Relaxed structures from a DFT study of BuNH2 adsorbed on Ru(0001), with a full layer of H in fcc hollows

They can include metastable forms and reference structures, such as a clean host or a free molecule. Learned potentials proposed many of the starting structures, and made any amorphous part.

A slab (C4H27NRu64), relaxed in r2SCAN+rVV10 with the first 32 atoms held:
96
Lattice="10.788 0 0 -5.394 9.3427 0 0 0 28" pbc="T T F"
Ru 0 1.557 5
Ru 2.697 1.557 5
Ru 5.394 1.557 5
Ru 8.091 1.557 5
Ru -1.349 3.893 5
Ru 1.349 3.893 5
Ru 4.045 3.893 5
Ru 6.743 3.893 5
Ru -2.697 6.229 5
Ru 0 6.229 5
Ru 2.697 6.229 5
Ru 5.394 6.229 5
Ru -4.045 8.564 5
Ru -1.349 8.564 5
Ru 1.349 8.564 5
Ru 4.045 8.564 5
Ru 1.349 0.779 7.126
Ru 4.045 0.779 7.126
Ru 6.743 0.779 7.126
Ru 9.44 0.779 7.126
Ru 0 3.114 7.126
Ru 2.697 3.114 7.126
Ru 5.394 3.114 7.126
Ru 8.091 3.114 7.126
Ru -1.349 5.45 7.126
Ru 1.349 5.45 7.126
Ru 4.045 5.45 7.126
Ru 6.743 5.45 7.126
Ru -2.697 7.786 7.126
Ru 0 7.786 7.126
Ru 2.697 7.786 7.126
Ru 5.394 7.786 7.126
Ru 2.701 1.556 9.234
Ru 5.4 1.555 9.227
Ru 8.098 1.556 9.231
Ru -1.337 3.885 9.249
Ru 4.047 3.891 9.224
Ru 6.75 3.892 9.225
Ru -2.694 6.223 9.221
Ru 0.005 6.224 9.231
Ru 2.703 6.225 9.221
Ru 5.4 6.225 9.237
Ru -4.043 8.565 9.224
Ru -1.343 8.56 9.228
Ru 1.355 8.561 9.229
Ru 4.051 8.562 9.224
Ru 0.005 1.562 9.254
Ru 1.347 3.885 9.253
Ru 1.363 0.757 11.325
Ru 4.058 0.773 11.333
Ru 6.745 0.771 11.332
Ru 9.44 0.758 11.335
Ru 2.723 3.111 11.332
Ru 5.398 3.115 11.328
Ru 8.084 3.109 11.336
Ru 4.051 5.446 11.33
Ru 6.753 5.445 11.331
Ru -1.353 5.457 11.331
Ru 1.371 5.46 11.335
Ru -2.696 7.782 11.326
Ru 0.008 7.787 11.331
Ru 2.703 7.782 11.332
Ru 5.4 7.781 11.331
Ru 0.003 3.107 11.468
H 9.291 2.233 12.341
H 1.466 2.278 12.311
H 0.015 4.902 12.328
H 10.776 0.007 12.37
H 4.064 2.325 12.371
H 6.741 2.337 12.369
H -2.659 4.651 12.389
H 2.673 4.657 12.387
H 5.405 4.671 12.368
H -4.04 7.002 12.371
H -1.354 7.007 12.364
H 1.369 7.006 12.373
H 4.062 7 12.368
H -2.664 9.319 12.36
H 0.01 9.338 12.375
H 2.703 9.326 12.372
N -0.067 3.258 13.875
H -0.895 3.839 13.966
H 1.378 0.807 14.072
H 0.728 3.851 14.101
H 9.861 1.45 14.46
H 2.565 2.944 14.475
H 3.847 0.814 14.651
C -0.148 2.127 14.823
C 1.165 1.38 14.981
C 2.371 2.253 15.306
C 3.626 1.421 15.533
H 4.495 2.052 15.726
H 1.025 0.639 15.775
H -0.472 2.509 15.8
H 2.16 2.872 16.187
H 3.501 0.744 16.381

A slab (C4H27NRu64), relaxed in r2SCAN+rVV10 with the first 32 atoms held:
96
Lattice="10.788 0 0 -5.394 9.3427 0 0 0 28" pbc="T T F"
Ru 0 1.557 5
Ru 2.697 1.557 5
Ru 5.394 1.557 5
Ru 8.091 1.557 5
Ru -1.349 3.893 5
Ru 1.349 3.893 5
Ru 4.045 3.893 5
Ru 6.743 3.893 5
Ru -2.697 6.229 5
Ru 0 6.229 5
Ru 2.697 6.229 5
Ru 5.394 6.229 5
Ru -4.045 8.564 5
Ru -1.349 8.564 5
Ru 1.349 8.564 5
Ru 4.045 8.564 5
Ru 1.349 0.779 7.126
Ru 4.045 0.779 7.126
Ru 6.743 0.779 7.126
Ru 9.44 0.779 7.126
Ru 0 3.114 7.126
Ru 2.697 3.114 7.126
Ru 5.394 3.114 7.126
Ru 8.091 3.114 7.126
Ru -1.349 5.45 7.126
Ru 1.349 5.45 7.126
Ru 4.045 5.45 7.126
Ru 6.743 5.45 7.126
Ru -2.697 7.786 7.126
Ru 0 7.786 7.126
Ru 2.697 7.786 7.126
Ru 5.394 7.786 7.126
Ru 0.011 1.55 9.249
Ru 5.395 1.555 9.225
Ru 8.099 1.557 9.223
Ru -1.345 3.888 9.224
Ru 1.353 3.888 9.231
Ru 4.051 3.889 9.224
Ru 6.748 3.89 9.238
Ru -2.695 6.228 9.223
Ru 0.005 6.225 9.227
Ru 2.703 6.225 9.23
Ru 5.401 6.226 9.223
Ru -1.345 8.561 9.231
Ru 1.355 8.562 9.229
Ru 4.053 8.562 9.233
Ru 2.695 1.55 9.253
Ru -4.04 8.569 9.252
Ru 4.073 0.776 11.323
Ru 6.747 0.78 11.328
Ru 9.434 0.777 11.335
Ru -0.002 3.123 11.334
Ru 2.716 3.124 11.331
Ru 5.401 3.111 11.333
Ru 8.1 3.109 11.333
Ru -1.347 5.447 11.327
Ru 4.052 5.447 11.333
Ru 6.75 5.447 11.33
Ru 1.356 5.451 11.332
Ru -2.683 7.763 11.33
Ru 0.011 7.777 11.332
Ru 2.7 7.778 11.332
Ru 5.397 7.764 11.337
Ru 1.357 0.78 11.463
H 1.353 2.505 12.322
H 5.228 9.228 12.338
H -2.593 9.268 12.302
H 8.089 0.003 12.367
H -1.313 2.314 12.389
H 4.037 2.327 12.368
H 6.75 2.335 12.372
H -2.691 4.661 12.369
H 0 4.671 12.368
H 2.715 4.677 12.372
H 5.407 4.661 12.37
H -4.037 7.037 12.388
H -1.333 7.002 12.375
H 1.355 7.002 12.375
H 4.056 6.991 12.374
H 0.034 9.325 12.361
N 1.262 0.806 13.909
H 0.31 1.136 14.034
H 3.847 0.394 14.066
H 2.413 2.522 14.201
H -4.119 9.168 14.176
C 2.201 1.591 14.737
H 6.252 0.585 14.792
H 4.74 2.576 14.84
C 3.494 0.843 15
C 4.59 1.749 15.545
H 3.31 0.009 15.691
C 5.904 1.006 15.739
H 1.723 1.867 15.685
H 6.685 1.668 16.116
H 5.791 0.18 16.447
H 4.266 2.201 16.489

A slab (C4H27NRu64), relaxed in r2SCAN+rVV10 with the first 32 atoms held:
96
Lattice="10.788 0 0 -5.394 9.3427 0 0 0 28" pbc="T T F"
Ru 0 1.557 5
Ru 2.697 1.557 5
Ru 5.394 1.557 5
Ru 8.091 1.557 5
Ru -1.349 3.893 5
Ru 1.349 3.893 5
Ru 4.045 3.893 5
Ru 6.743 3.893 5
Ru -2.697 6.229 5
Ru 0 6.229 5
Ru 2.697 6.229 5
Ru 5.394 6.229 5
Ru -4.045 8.564 5
Ru -1.349 8.564 5
Ru 1.349 8.564 5
Ru 4.045 8.564 5
Ru 1.349 0.779 7.126
Ru 4.045 0.779 7.126
Ru 6.743 0.779 7.126
Ru 9.44 0.779 7.126
Ru 0 3.114 7.126
Ru 2.697 3.114 7.126
Ru 5.394 3.114 7.126
Ru 8.091 3.114 7.126
Ru -1.349 5.45 7.126
Ru 1.349 5.45 7.126
Ru 4.045 5.45 7.126
Ru 6.743 5.45 7.126
Ru -2.697 7.786 7.126
Ru 0 7.786 7.126
Ru 2.697 7.786 7.126
Ru 5.394 7.786 7.126
Ru 0.002 1.557 9.223
Ru 2.703 1.556 9.224
Ru 5.405 1.551 9.25
Ru -1.344 3.889 9.223
Ru 1.353 3.891 9.238
Ru 4.05 3.888 9.225
Ru 6.748 3.889 9.231
Ru -2.691 6.226 9.227
Ru 0.006 6.226 9.224
Ru 2.698 6.228 9.222
Ru 5.399 6.227 9.229
Ru -4.041 8.562 9.229
Ru -1.342 8.562 9.231
Ru 4.049 8.563 9.233
Ru 8.089 1.55 9.253
Ru 1.354 8.57 9.252
Ru 1.353 0.779 11.328
Ru 4.037 0.777 11.329
Ru 9.461 0.778 11.334
Ru 0.005 3.112 11.331
Ru 2.705 3.11 11.334
Ru 5.39 3.126 11.325
Ru 8.112 3.126 11.334
Ru -1.343 5.445 11.332
Ru 1.355 5.447 11.332
Ru 4.047 5.444 11.327
Ru 6.752 5.451 11.332
Ru -2.694 7.779 11.332
Ru 0 7.764 11.335
Ru 2.709 7.771 11.333
Ru 5.405 7.78 11.333
Ru 6.743 0.775 11.461
H 6.765 2.465 12.307
H -0.14 9.243 12.322
H 2.869 9.251 12.335
H 1.362 2.337 12.37
H 4.06 2.32 12.367
H 9.416 2.315 12.388
H -2.687 4.668 12.378
H 0.014 4.664 12.369
H 2.705 4.658 12.372
H 5.397 4.693 12.357
H -4.037 7.002 12.374
H -1.339 6.995 12.374
H 1.356 7.04 12.388
H 4.058 6.993 12.37
H -5.373 9.339 12.371
H -2.705 9.341 12.365
N 6.755 0.682 13.915
H 1.571 9.039 14.038
H 5.752 3.1 14.064
H 4.689 0.762 14.198
H 7.584 1.201 14.19
C 5.591 1.072 14.738
H 3.419 2.715 14.816
H 4.318 5.048 14.774
C 5.547 2.566 14.998
C 4.194 3.023 15.528
H 5.601 0.523 15.687
H 6.345 2.849 15.695
C 4.133 4.532 15.72
H 3.154 4.848 16.085
H 4.886 4.871 16.436
H 3.97 2.511 16.47

A slab (C4H27NRu64), relaxed in r2SCAN+rVV10 with the first 32 atoms held:
96
Lattice="10.788 0 0 -5.394 9.3427 0 0 0 28" pbc="T T F"
Ru 0 1.557 5
Ru 2.697 1.557 5
Ru 5.394 1.557 5
Ru 8.091 1.557 5
Ru -1.349 3.893 5
Ru 1.349 3.893 5
Ru 4.045 3.893 5
Ru 6.743 3.893 5
Ru -2.697 6.229 5
Ru 0 6.229 5
Ru 2.697 6.229 5
Ru 5.394 6.229 5
Ru -4.045 8.564 5
Ru -1.349 8.564 5
Ru 1.349 8.564 5
Ru 4.045 8.564 5
Ru 1.349 0.779 7.126
Ru 4.045 0.779 7.126
Ru 6.743 0.779 7.126
Ru 9.44 0.779 7.126
Ru 0 3.114 7.126
Ru 2.697 3.114 7.126
Ru 5.394 3.114 7.126
Ru 8.091 3.114 7.126
Ru -1.349 5.45 7.126
Ru 1.349 5.45 7.126
Ru 4.045 5.45 7.126
Ru 6.743 5.45 7.126
Ru -2.697 7.786 7.126
Ru 0 7.786 7.126
Ru 2.697 7.786 7.126
Ru 5.394 7.786 7.126
Ru 0.005 1.555 9.231
Ru 2.702 1.554 9.235
Ru 5.399 1.555 9.232
Ru 8.097 1.555 9.23
Ru -1.343 3.89 9.232
Ru 1.353 3.889 9.231
Ru 4.05 3.89 9.232
Ru 6.748 3.889 9.232
Ru -2.692 6.225 9.23
Ru 0.005 6.226 9.232
Ru 2.702 6.226 9.232
Ru 5.399 6.226 9.231
Ru -4.041 8.562 9.233
Ru -1.343 8.562 9.235
Ru 1.354 8.562 9.232
Ru 4.05 8.562 9.232
Ru 1.356 0.775 11.34
Ru 4.054 0.775 11.34
Ru 6.752 0.775 11.336
Ru 9.446 0.776 11.337
Ru 0.008 3.11 11.338
Ru 2.706 3.111 11.34
Ru 5.403 3.11 11.338
Ru 8.099 3.11 11.337
Ru -1.341 5.445 11.336
Ru 1.356 5.446 11.337
Ru 4.053 5.446 11.336
Ru 6.75 5.445 11.336
Ru -2.69 7.777 11.335
Ru 0.01 7.781 11.336
Ru 2.704 7.781 11.337
Ru 5.401 7.78 11.337
H -2.695 9.327 12.35
H -1.336 2.331 12.376
H 1.362 2.338 12.373
H 4.051 2.345 12.373
H 6.751 2.328 12.375
H -2.689 4.665 12.373
H 0.013 4.662 12.37
H 2.707 4.665 12.375
H 5.406 4.665 12.373
H -1.338 7.002 12.361
H 1.364 6.996 12.373
H 4.056 7.003 12.374
H 6.745 6.999 12.372
H 0.024 9.342 12.361
H 2.705 9.337 12.374
H 5.394 9.332 12.37
H 3.807 0.646 14.166
H -0.082 8.026 14.345
H 1.345 0.275 14.35
H -2.564 7.701 14.437
H -1.027 5.694 14.574
H 1.762 1.757 14.903
C 3.257 0.354 15.086
N 1.864 0.764 15.073
H 0.555 5.844 15.343
C -0.581 7.699 15.266
C -2.02 8.193 15.257
C -0.482 6.185 15.386
H 3.76 0.867 15.913
H -0.034 8.175 16.087
H -2.532 7.897 16.179
H -0.913 5.835 16.327

A slab (C4H27NRu64), relaxed in r2SCAN+rVV10 with the first 32 atoms held:
96
Lattice="10.788 0 0 -5.394 9.3427 0 0 0 28" pbc="T T F"
Ru 0 1.557 5
Ru 2.697 1.557 5
Ru 5.394 1.557 5
Ru 8.091 1.557 5
Ru -1.349 3.893 5
Ru 1.349 3.893 5
Ru 4.045 3.893 5
Ru 6.743 3.893 5
Ru -2.697 6.229 5
Ru 0 6.229 5
Ru 2.697 6.229 5
Ru 5.394 6.229 5
Ru -4.045 8.564 5
Ru -1.349 8.564 5
Ru 1.349 8.564 5
Ru 4.045 8.564 5
Ru 1.349 0.779 7.126
Ru 4.045 0.779 7.126
Ru 6.743 0.779 7.126
Ru 9.44 0.779 7.126
Ru 0 3.114 7.126
Ru 2.697 3.114 7.126
Ru 5.394 3.114 7.126
Ru 8.091 3.114 7.126
Ru -1.349 5.45 7.126
Ru 1.349 5.45 7.126
Ru 4.045 5.45 7.126
Ru 6.743 5.45 7.126
Ru -2.697 7.786 7.126
Ru 0 7.786 7.126
Ru 2.697 7.786 7.126
Ru 5.394 7.786 7.126
Ru 0.004 1.552 9.225
Ru 2.704 1.554 9.226
Ru 5.4 1.554 9.233
Ru 8.094 1.554 9.235
Ru -1.345 3.891 9.233
Ru 1.356 3.893 9.225
Ru 4.052 3.889 9.23
Ru 6.747 3.889 9.239
Ru -2.691 6.226 9.237
Ru 0.005 6.228 9.234
Ru 2.702 6.226 9.236
Ru 5.397 6.227 9.24
Ru -4.039 8.561 9.23
Ru -1.342 8.561 9.233
Ru 1.354 8.562 9.235
Ru 4.05 8.562 9.236
Ru 1.357 0.794 11.308
Ru 4.043 0.781 11.338
Ru 6.749 0.773 11.342
Ru 9.463 0.783 11.345
Ru 0.015 3.105 11.301
Ru 2.69 3.099 11.313
Ru 5.403 3.114 11.34
Ru 8.097 3.116 11.339
Ru -1.348 5.443 11.337
Ru 1.358 5.429 11.343
Ru 4.057 5.444 11.339
Ru 6.75 5.447 11.342
Ru -2.693 7.778 11.337
Ru 0.01 7.783 11.342
Ru 2.704 7.782 11.342
Ru 5.405 7.779 11.34
H 0.023 0.024 12.379
H 2.69 0.01 12.358
H 8.109 0 12.374
H -1.307 2.328 12.378
H 4.025 2.338 12.37
H 6.751 2.327 12.378
H 0.023 4.643 12.376
H 2.687 4.633 12.382
H -2.684 4.666 12.387
H 5.403 4.661 12.384
H -4.032 7.008 12.386
H -1.333 7.001 12.37
H 1.358 6.994 12.375
H 4.054 7.003 12.378
H 0.002 9.339 12.379
H 1.508 2.314 13.351
H 0.687 3.368 14.317
H 3.557 1.019 14.361
N 1.164 2.465 14.356
H 0.462 1.739 14.51
H -1.863 7.827 14.614
H -3.971 9.14 14.604
H 2.941 3.251 15.094
C 3.005 1.094 15.303
C 2.277 2.425 15.353
C -2.472 7.928 15.515
C -3.287 9.213 15.459
H -3.119 7.051 15.574
H 3.754 1.109 16.102
H 1.839 2.613 16.335
H -1.804 7.924 16.38
H -3.906 9.311 16.361

A slab (C4H27NRu64), relaxed in rev-vdW-DF2 with the first 32 atoms held:
96
Lattice="10.8452 0 0 -5.4226 9.3922 0 0 0 28.1484" pbc="T T F"
Ru 0 1.565 5.027
Ru 2.711 1.565 5.027
Ru 5.423 1.565 5.027
Ru 8.134 1.565 5.027
Ru -1.356 3.914 5.027
Ru 1.356 3.914 5.027
Ru 4.066 3.914 5.027
Ru 6.779 3.914 5.027
Ru -2.711 6.262 5.027
Ru 0 6.262 5.027
Ru 2.711 6.262 5.027
Ru 5.423 6.262 5.027
Ru -4.066 8.609 5.027
Ru -1.356 8.609 5.027
Ru 1.356 8.609 5.027
Ru 4.066 8.609 5.027
Ru 1.356 0.783 7.164
Ru 4.066 0.783 7.164
Ru 6.779 0.783 7.164
Ru 9.49 0.783 7.164
Ru 0 3.131 7.164
Ru 2.711 3.131 7.164
Ru 5.423 3.131 7.164
Ru 8.134 3.131 7.164
Ru -1.356 5.479 7.164
Ru 1.356 5.479 7.164
Ru 4.066 5.479 7.164
Ru 6.779 5.479 7.164
Ru -2.711 7.827 7.164
Ru 0 7.827 7.164
Ru 2.711 7.827 7.164
Ru 5.423 7.827 7.164
Ru 0.005 1.571 9.302
Ru 2.715 1.564 9.281
Ru 5.428 1.563 9.275
Ru 8.141 1.564 9.279
Ru -1.344 3.906 9.297
Ru 1.354 3.905 9.301
Ru 4.069 3.911 9.273
Ru 6.785 3.912 9.274
Ru -2.708 6.256 9.27
Ru 0.006 6.257 9.279
Ru 2.718 6.258 9.27
Ru 5.428 6.258 9.285
Ru -4.064 8.61 9.273
Ru -1.35 8.605 9.277
Ru 1.362 8.606 9.277
Ru 4.073 8.607 9.273
Ru 1.37 0.763 11.384
Ru 4.079 0.777 11.391
Ru 6.78 0.776 11.391
Ru 9.49 0.764 11.393
Ru 2.735 3.127 11.39
Ru 5.426 3.131 11.387
Ru 8.128 3.125 11.395
Ru -1.359 5.485 11.39
Ru 1.376 5.488 11.393
Ru 4.073 5.475 11.389
Ru 6.787 5.475 11.39
Ru -2.71 7.823 11.385
Ru 0.007 7.829 11.39
Ru 2.717 7.824 11.391
Ru 5.428 7.822 11.39
Ru 0.003 3.123 11.52
H 10.837 0.008 12.437
H 9.343 2.246 12.413
H 1.472 2.291 12.386
H 4.083 2.338 12.439
H 6.776 2.349 12.437
H 5.433 4.695 12.437
H 0.014 4.924 12.4
H -4.062 7.04 12.438
H -1.361 7.046 12.432
H 1.375 7.044 12.44
H 4.081 7.038 12.436
H -2.681 9.371 12.429
H 0.008 9.388 12.442
H 2.716 9.376 12.439
H -2.676 4.676 12.454
H 2.69 4.68 12.452
N -0.072 3.276 13.962
H -0.913 3.856 14.044
H 1.405 0.841 14.153
H 0.726 3.881 14.185
H 9.921 1.451 14.541
H 2.575 2.994 14.61
H 3.892 0.869 14.775
C -0.147 2.14 14.912
C 1.176 1.401 15.076
C 2.373 2.282 15.432
C 3.639 1.46 15.669
H 1.031 0.64 15.862
H 4.501 2.104 15.896
H -0.484 2.518 15.895
H 2.142 2.89 16.327
H 3.505 0.759 16.508

A slab (C4H27NRu64), relaxed in vdW-DF2 with the first 32 atoms held:
96
Lattice="11.1785 0 0 -5.5893 9.6809 0 0 0 29.0136" pbc="T T F"
Ru 0 1.613 5.181
Ru 2.795 1.613 5.181
Ru 5.589 1.613 5.181
Ru 8.384 1.613 5.181
Ru -1.398 4.034 5.181
Ru 1.398 4.034 5.181
Ru 4.191 4.034 5.181
Ru 6.987 4.034 5.181
Ru -2.795 6.455 5.181
Ru 0 6.455 5.181
Ru 2.795 6.455 5.181
Ru 5.589 6.455 5.181
Ru -4.191 8.874 5.181
Ru -1.398 8.874 5.181
Ru 1.398 8.874 5.181
Ru 4.191 8.874 5.181
Ru 1.398 0.807 7.384
Ru 4.191 0.807 7.384
Ru 6.987 0.807 7.384
Ru 9.782 0.807 7.384
Ru 0 3.227 7.384
Ru 2.795 3.227 7.384
Ru 5.589 3.227 7.384
Ru 8.384 3.227 7.384
Ru -1.398 5.647 7.384
Ru 1.398 5.647 7.384
Ru 4.191 5.647 7.384
Ru 6.987 5.647 7.384
Ru -2.795 8.068 7.384
Ru 0 8.068 7.384
Ru 2.795 8.068 7.384
Ru 5.589 8.068 7.384
Ru 0.005 1.619 9.585
Ru 2.8 1.612 9.566
Ru 5.595 1.611 9.562
Ru 8.391 1.612 9.566
Ru -1.386 4.027 9.581
Ru 1.396 4.026 9.585
Ru 4.195 4.032 9.558
Ru 6.994 4.033 9.56
Ru -2.791 6.449 9.556
Ru 0.006 6.45 9.565
Ru 2.802 6.45 9.556
Ru 5.595 6.45 9.57
Ru -4.189 8.873 9.558
Ru -1.392 8.87 9.563
Ru 1.404 8.871 9.563
Ru 4.199 8.871 9.559
Ru 1.408 0.791 11.735
Ru 4.202 0.803 11.742
Ru 6.989 0.802 11.743
Ru 9.783 0.793 11.747
Ru 2.815 3.225 11.742
Ru 5.592 3.227 11.74
Ru 8.381 3.222 11.747
Ru 4.195 5.643 11.742
Ru 6.997 5.643 11.742
Ru -1.401 5.654 11.741
Ru 1.417 5.656 11.744
Ru -2.793 8.065 11.739
Ru 0.007 8.068 11.742
Ru 2.8 8.064 11.743
Ru 5.595 8.066 11.743
Ru 0.003 3.221 11.832
H 1.493 2.374 12.724
H 0.01 4.996 12.725
H -0.005 0.01 12.77
H 9.668 2.34 12.751
H 4.204 2.414 12.771
H 6.983 2.423 12.767
H -2.767 4.825 12.784
H 2.777 4.826 12.782
H 5.596 4.842 12.764
H -4.19 7.258 12.767
H -1.401 7.264 12.765
H 1.41 7.263 12.771
H 4.204 7.256 12.765
H -2.776 9.667 12.762
H 0.005 9.678 12.771
H 2.798 9.669 12.769
N -0.086 3.415 14.623
H 1.288 0.951 14.728
H -0.94 3.967 14.657
H 0.685 4.049 14.828
H 3.846 0.84 15.203
H 2.602 3.03 15.194
H 10.197 1.657 15.323
C -0.149 2.301 15.618
C 1.151 1.48 15.675
C 2.422 2.297 15.99
C 3.673 1.406 16.122
H 4.565 2.005 16.318
H 1.018 0.71 16.444
H -0.377 2.697 16.617
H 3.559 0.689 16.94
H 2.274 2.867 16.916
